Relaxed surfaces of NaPt3AgB (P6/mmm)

Miller indices refer to the conventional cell with roughly a = 5.5 Å, c = 7.5 Å. A slab's termination, or an adsorbate's site, needn't be the most stable one. Unless it was free, the lattice is the bulk crystal's, which may come from another functional.

A (0001) slab (4 Ag, 4 B, 4 Na and 12 Pt atoms), relaxed in r2SCAN with the first 12 atoms held:
24
Lattice="5.479 0 0 -2.7395 4.745 0 0 0 27.6511" pbc="T T F"
Pt 2.74 0 6.152
Pt -1.37 2.372 6.152
Pt 1.37 2.372 6.152
Na 0 0 7.512
B 2.74 1.582 7.584
B 0 3.163 7.584
Pt 2.74 0 9.116
Pt -1.37 2.372 9.116
Pt 1.37 2.372 9.116
Na 0 0 11.415
Ag 2.74 1.582 11.415
Ag 0 3.163 11.415
Pt 2.74 0 13.739
Pt -1.37 2.372 13.739
Pt 1.37 2.372 13.739
Na 0 0 15.032
B 2.74 1.582 15.198
B 0 3.163 15.198
Pt 2.74 0 16.656
Pt -1.37 2.372 16.656
Pt 1.37 2.372 16.656
Na 0 0 18.193
Ag 2.74 1.582 18.974
Ag 0 3.163 18.974

A (0001) slab with H added as an adsorbate (12 Ag, 12 B, 1 H, 12 Na and 36 Pt atoms), relaxed in r2SCAN with the first 36 atoms held:
73
Lattice="0 9.4899 0 -8.2185 4.745 0 0 0 27.6511" pbc="T T F"
Ag -2.74 1.582 6.164
Ag -5.479 3.163 6.164
Ag 0 3.163 6.164
Ag -5.479 6.327 6.164
Ag 0 6.327 6.164
Ag -2.74 7.908 6.164
Na 0 0 6.875
Na -2.74 4.745 6.875
Na -5.479 9.49 6.875
Pt -4.109 2.372 8.485
Pt -1.37 2.372 8.485
Pt -5.479 4.745 8.485
Pt 0 4.745 8.485
Pt -6.849 7.117 8.485
Pt -4.109 7.117 8.485
Pt -1.37 7.117 8.485
Pt -2.74 9.49 8.485
Pt -6.849 11.862 8.485
Na 0 0 9.948
B -2.74 1.582 9.948
B -5.479 3.163 9.948
B 0 3.163 9.948
Na -2.74 4.745 9.948
B -5.479 6.327 9.948
B 0 6.327 9.948
B -2.74 7.908 9.948
Na -5.479 9.49 9.948
Pt -4.109 2.372 11.415
Pt -1.37 2.372 11.415
Pt -5.479 4.745 11.415
Pt 0 4.745 11.415
Pt -6.849 7.117 11.415
Pt -4.109 7.117 11.415
Pt -1.37 7.117 11.415
Pt -2.74 9.49 11.415
Pt -6.849 11.862 11.415
Ag -5.479 3.196 13.732
Ag -0.003 6.333 13.721
Ag -8.19 7.892 13.732
Ag -2.758 7.898 13.729
Ag -2.736 11.066 13.721
Ag -5.488 6.321 13.751
Na -2.726 4.741 13.973
Na -5.475 9.504 13.973
Na -0.008 9.485 14.012
Pt -1.371 2.381 16.024
Pt -0.009 4.758 16.012
Pt -4.105 7.12 16.046
Pt -1.367 7.123 16.029
Pt -2.733 9.49 16.029
Pt -4.103 11.848 16.012
Pt -6.842 11.856 16.024
Pt -5.462 4.74 16.089
Pt -6.845 7.135 16.089
B -2.735 1.578 17.545
B -0.028 3.172 17.543
B -0.001 6.332 17.545
B -5.485 12.624 17.543
Na -2.728 4.751 17.647
B -5.489 6.321 17.578
B -2.734 7.912 17.559
Na -5.468 9.496 17.647
Na -0.006 9.487 17.668
Pt -4.114 2.406 18.963
Pt -1.385 2.381 18.986
Pt -5.494 4.748 19.044
Pt -6.853 7.103 19.044
Pt -4.099 7.123 18.978
Pt -1.363 7.103 18.986
Pt -8.191 9.469 18.963
Pt -2.748 9.503 18.986
Pt -6.849 11.845 18.986
H -6.426 5.78 20.123

A (0001) slab with H added as an adsorbate (12 Ag, 12 B, 1 H, 12 Na and 36 Pt atoms), relaxed in r2SCAN with the first 36 atoms held:
73
Lattice="0 9.4899 0 -8.2185 4.745 0 0 0 27.6511" pbc="T T F"
Ag -2.74 1.582 6.164
Ag -5.479 3.163 6.164
Ag 0 3.163 6.164
Ag -5.479 6.327 6.164
Ag 0 6.327 6.164
Ag -2.74 7.908 6.164
Na 0 0 6.875
Na -2.74 4.745 6.875
Na -5.479 9.49 6.875
Pt -4.109 2.372 8.485
Pt -1.37 2.372 8.485
Pt -5.479 4.745 8.485
Pt 0 4.745 8.485
Pt -6.849 7.117 8.485
Pt -4.109 7.117 8.485
Pt -1.37 7.117 8.485
Pt -2.74 9.49 8.485
Pt -6.849 11.862 8.485
Na 0 0 9.948
B -2.74 1.582 9.948
B -5.479 3.163 9.948
B 0 3.163 9.948
Na -2.74 4.745 9.948
B -5.479 6.327 9.948
B 0 6.327 9.948
B -2.74 7.908 9.948
Na -5.479 9.49 9.948
Pt -4.109 2.372 11.415
Pt -1.37 2.372 11.415
Pt -5.479 4.745 11.415
Pt 0 4.745 11.415
Pt -6.849 7.117 11.415
Pt -4.109 7.117 11.415
Pt -1.37 7.117 11.415
Pt -2.74 9.49 11.415
Pt -6.849 11.862 11.415
Ag -5.479 3.214 13.745
Ag 0 3.166 13.722
Ag -5.479 6.276 13.745
Ag 0 6.324 13.722
Ag -2.739 7.911 13.722
Ag -2.739 11.069 13.722
Na -2.72 4.745 13.947
Na -0.02 9.49 13.947
Na -5.479 9.49 13.985
Pt -1.37 2.372 16.03
Pt -0.009 4.745 16.029
Pt -6.856 7.128 16.021
Pt -4.102 7.128 16.021
Pt -1.37 7.117 16.03
Pt -2.73 9.49 16.029
Pt -6.856 11.852 16.021
Pt -4.102 11.852 16.021
Pt -5.479 4.745 16.158
B -5.479 6.411 17.537
B -5.479 12.568 17.537
B 0 3.165 17.555
B 0 6.325 17.555
B -2.739 7.91 17.555
B -2.739 11.07 17.555
Na -2.724 4.745 17.654
Na -5.479 9.49 17.654
Na -0.015 9.49 17.654
Pt -4.104 2.369 18.986
Pt -1.37 2.372 18.99
Pt -5.479 4.745 18.959
Pt -0.004 4.745 18.987
Pt -6.854 7.121 18.986
Pt -4.104 7.121 18.986
Pt -1.37 7.117 18.99
Pt -2.735 9.49 18.987
Pt -6.854 11.859 18.986
H -5.479 4.745 20.535

A (0001) slab with H added as an adsorbate (12 Ag, 12 B, 1 H, 12 Na and 36 Pt atoms), relaxed in r2SCAN with the first 36 atoms held:
73
Lattice="0 9.4899 0 -8.2185 4.745 0 0 0 27.6511" pbc="T T F"
Ag -2.74 1.582 6.164
Ag -5.479 3.163 6.164
Ag 0 3.163 6.164
Ag -5.479 6.327 6.164
Ag 0 6.327 6.164
Ag -2.74 7.908 6.164
Na 0 0 6.875
Na -2.74 4.745 6.875
Na -5.479 9.49 6.875
Pt -4.109 2.372 8.485
Pt -1.37 2.372 8.485
Pt -5.479 4.745 8.485
Pt 0 4.745 8.485
Pt -6.849 7.117 8.485
Pt -4.109 7.117 8.485
Pt -1.37 7.117 8.485
Pt -2.74 9.49 8.485
Pt -6.849 11.862 8.485
Na 0 0 9.948
B -2.74 1.582 9.948
B -5.479 3.163 9.948
B 0 3.163 9.948
Na -2.74 4.745 9.948
B -5.479 6.327 9.948
B 0 6.327 9.948
B -2.74 7.908 9.948
Na -5.479 9.49 9.948
Pt -4.109 2.372 11.415
Pt -1.37 2.372 11.415
Pt -5.479 4.745 11.415
Pt 0 4.745 11.415
Pt -6.849 7.117 11.415
Pt -4.109 7.117 11.415
Pt -1.37 7.117 11.415
Pt -2.74 9.49 11.415
Pt -6.849 11.862 11.415
Ag -5.452 3.147 13.73
Ag -0.027 3.147 13.73
Ag -5.479 6.327 13.721
Ag 0 6.327 13.721
Ag -2.74 7.94 13.73
Ag -2.74 1.582 13.753
Na -8.204 4.737 13.977
Na -2.74 4.761 13.977
Na -5.493 9.482 13.977
Pt -5.49 4.749 16.022
Pt -6.839 7.125 16.022
Pt -4.108 7.106 16.022
Pt -1.371 7.106 16.022
Pt -8.208 9.494 16.022
Pt -6.858 11.87 16.022
Pt -4.119 2.378 16.076
Pt -1.36 2.378 16.076
Pt -2.74 9.479 16.076
B -2.74 1.582 17.544
B -5.479 6.327 17.548
B 0 6.327 17.548
B -5.498 3.175 17.55
B -8.199 7.919 17.55
B -2.74 7.886 17.55
Na -8.218 4.744 17.654
Na -2.74 4.746 17.654
Na -5.48 9.489 17.654
Pt -4.097 2.365 19.021
Pt -1.382 2.365 19.021
Pt -5.474 4.743 18.978
Pt -0.005 4.743 18.978
Pt -6.853 7.114 18.978
Pt -4.11 7.123 18.978
Pt -1.369 7.123 18.978
Pt -2.74 9.504 19.021
Pt -6.844 11.859 18.978
H -2.74 1.582 20.121

A (0001) slab with S added as an adsorbate (12 Ag, 12 B, 12 Na, 36 Pt and 1 S atoms), relaxed in r2SCAN with the first 36 atoms held:
73
Lattice="0 9.4899 0 -8.2185 4.745 0 0 0 27.6511" pbc="T T F"
Ag -2.74 1.582 6.164
Ag -5.479 3.163 6.164
Ag 0 3.163 6.164
Ag -5.479 6.327 6.164
Ag 0 6.327 6.164
Ag -2.74 7.908 6.164
Na 0 0 6.875
Na -2.74 4.745 6.875
Na -5.479 9.49 6.875
Pt -4.109 2.372 8.485
Pt -1.37 2.372 8.485
Pt -5.479 4.745 8.485
Pt 0 4.745 8.485
Pt -6.849 7.117 8.485
Pt -4.109 7.117 8.485
Pt -1.37 7.117 8.485
Pt -2.74 9.49 8.485
Pt -6.849 11.862 8.485
Na 0 0 9.948
B -2.74 1.582 9.948
B -5.479 3.163 9.948
B 0 3.163 9.948
Na -2.74 4.745 9.948
B -5.479 6.327 9.948
B 0 6.327 9.948
B -2.74 7.908 9.948
Na -5.479 9.49 9.948
Pt -4.109 2.372 11.415
Pt -1.37 2.372 11.415
Pt -5.479 4.745 11.415
Pt 0 4.745 11.415
Pt -6.849 7.117 11.415
Pt -4.109 7.117 11.415
Pt -1.37 7.117 11.415
Pt -2.74 9.49 11.415
Pt -6.849 11.862 11.415
Ag -5.479 3.163 13.706
Ag 0 3.163 13.706
Ag -5.423 6.359 13.732
Ag -0.056 6.359 13.732
Ag -2.74 11.007 13.732
Ag -2.74 7.908 13.796
Na -2.74 4.717 13.967
Na -8.194 4.759 13.967
Na -5.504 9.504 13.967
Pt -4.105 2.4 16
Pt -1.374 2.4 16
Pt -5.504 4.735 16
Pt -6.87 7.1 16
Pt -8.193 9.48 16
Pt -6.827 11.845 16
Pt -4.13 7.106 16.145
Pt -1.349 7.106 16.145
Pt -2.74 9.514 16.145
B -2.74 1.673 17.531
B -5.479 3.163 17.533
B 0 3.163 17.533
B -5.558 6.281 17.531
B -8.14 11.026 17.531
B -2.74 7.908 17.551
Na -2.74 4.746 17.658
Na -5.478 9.489 17.658
Na -0.001 9.489 17.658
Pt -1.361 2.368 18.967
Pt -5.47 4.739 18.967
Pt -0.009 4.739 18.967
Pt -6.849 7.128 18.967
Pt -6.848 11.873 18.967
Pt -4.118 11.858 18.967
Pt -4.127 7.107 19.056
Pt -1.352 7.107 19.056
Pt -2.74 9.51 19.056
S -2.74 7.908 20.757

A (0001) slab with S added as an adsorbate (12 Ag, 12 B, 12 Na, 36 Pt and 1 S atoms), relaxed in r2SCAN with the first 36 atoms held:
73
Lattice="0 9.4899 0 -8.2185 4.745 0 0 0 27.6511" pbc="T T F"
Pt -4.109 2.372 6.152
Pt -1.37 2.372 6.152
Pt -5.479 4.745 6.152
Pt 0 4.745 6.152
Pt -6.849 7.117 6.152
Pt -4.109 7.117 6.152
Pt -1.37 7.117 6.152
Pt -2.74 9.49 6.152
Pt -6.849 11.862 6.152
Na 0 0 7.512
Na -2.74 4.745 7.512
Na -5.479 9.49 7.512
B -2.74 1.582 7.584
B -5.479 3.163 7.584
B 0 3.163 7.584
B -5.479 6.327 7.584
B 0 6.327 7.584
B -2.74 7.908 7.584
Pt -4.109 2.372 9.116
Pt -1.37 2.372 9.116
Pt -5.479 4.745 9.116
Pt 0 4.745 9.116
Pt -6.849 7.117 9.116
Pt -4.109 7.117 9.116
Pt -1.37 7.117 9.116
Pt -2.74 9.49 9.116
Pt -6.849 11.862 9.116
Na 0 0 11.415
Ag -2.74 1.582 11.415
Ag -5.479 3.163 11.415
Ag 0 3.163 11.415
Na -2.74 4.745 11.415
Ag -5.479 6.327 11.415
Ag 0 6.327 11.415
Ag -2.74 7.908 11.415
Na -5.479 9.49 11.415
Pt -1.381 2.362 13.744
Pt 0 4.733 13.741
Pt -6.838 7.107 13.744
Pt -1.369 7.121 13.696
Pt -6.849 11.866 13.696
Pt -5.467 4.743 13.763
Pt -4.105 7.116 13.767
Pt -2.751 9.488 13.763
Pt -4.113 11.861 13.767
Na 0 9.483 15.001
Na -2.738 4.756 15.055
Na -5.48 9.501 15.055
B 0 3.147 15.169
B -5.435 6.334 15.23
B 0 6.333 15.164
B -2.743 7.89 15.219
B -2.784 11.079 15.23
B -5.475 12.635 15.219
Pt -1.388 2.402 16.627
Pt 0 4.765 16.637
Pt -6.83 7.147 16.627
Pt -1.371 7.118 16.622
Pt -6.847 11.863 16.622
Pt -5.454 4.745 16.672
Pt -2.765 9.49 16.672
Pt -4.087 7.126 16.773
Pt -4.131 11.871 16.773
Na 0 0.107 18.096
Na -2.788 4.763 18.238
Na -5.43 9.508 18.238
Ag -2.59 1.573 18.983
Ag 0 3.191 18.952
Ag 0 6.121 18.996
Ag -5.628 6.318 18.983
Ag -2.238 8.086 19.079
Ag -5.981 12.831 19.079
S 0 8.062 20.425

A (0001) slab (12 Ag, 12 B, 12 Na and 36 Pt atoms), relaxed in r2SCAN with the first 36 atoms held:
72
Lattice="0 9.4899 0 -8.2185 4.745 0 0 0 27.6511" pbc="T T F"
Ag -2.74 1.582 6.164
Ag -5.479 3.163 6.164
Ag 0 3.163 6.164
Ag -5.479 6.327 6.164
Ag 0 6.327 6.164
Ag -2.74 7.908 6.164
Na 0 0 6.875
Na -2.74 4.745 6.875
Na -5.479 9.49 6.875
Pt -4.109 2.372 8.485
Pt -1.37 2.372 8.485
Pt -5.479 4.745 8.485
Pt 0 4.745 8.485
Pt -6.849 7.117 8.485
Pt -4.109 7.117 8.485
Pt -1.37 7.117 8.485
Pt -2.74 9.49 8.485
Pt -6.849 11.862 8.485
Na 0 0 9.948
B -2.74 1.582 9.948
B -5.479 3.163 9.948
B 0 3.163 9.948
Na -2.74 4.745 9.948
B -5.479 6.327 9.948
B 0 6.327 9.948
B -2.74 7.908 9.948
Na -5.479 9.49 9.948
Pt -4.109 2.372 11.415
Pt -1.37 2.372 11.415
Pt -5.479 4.745 11.415
Pt 0 4.745 11.415
Pt -6.849 7.117 11.415
Pt -4.109 7.117 11.415
Pt -1.37 7.117 11.415
Pt -2.74 9.49 11.415
Pt -6.849 11.862 11.415
Ag -2.74 1.582 13.729
Ag -5.479 3.163 13.729
Ag 0 3.163 13.729
Ag -5.479 6.326 13.729
Ag 0 6.326 13.729
Ag -2.74 7.908 13.73
Na -0.001 0 14.008
Na -2.74 4.746 14.008
Na -5.478 9.49 14.008
Pt -4.11 2.372 16.036
Pt -1.369 2.372 16.036
Pt -5.478 4.745 16.036
Pt -0.001 4.745 16.036
Pt -6.848 7.118 16.036
Pt -4.109 7.117 16.038
Pt -1.37 7.117 16.038
Pt -2.74 9.49 16.038
Pt -6.849 11.863 16.036
B -2.74 1.582 17.56
B -5.479 3.163 17.559
B 0 3.163 17.559
B -5.479 6.326 17.56
B 0 6.326 17.56
B -2.74 7.908 17.562
Na -2.74 4.746 17.666
Na -5.478 9.489 17.666
Na -0.001 9.489 17.666
Pt -4.109 2.373 18.992
Pt -1.37 2.373 18.992
Pt -5.48 4.745 18.992
Pt 0.001 4.745 18.992
Pt -6.849 7.117 18.992
Pt -4.109 7.117 18.993
Pt -1.37 7.117 18.993
Pt -2.74 9.49 18.993
Pt -6.848 11.862 18.992
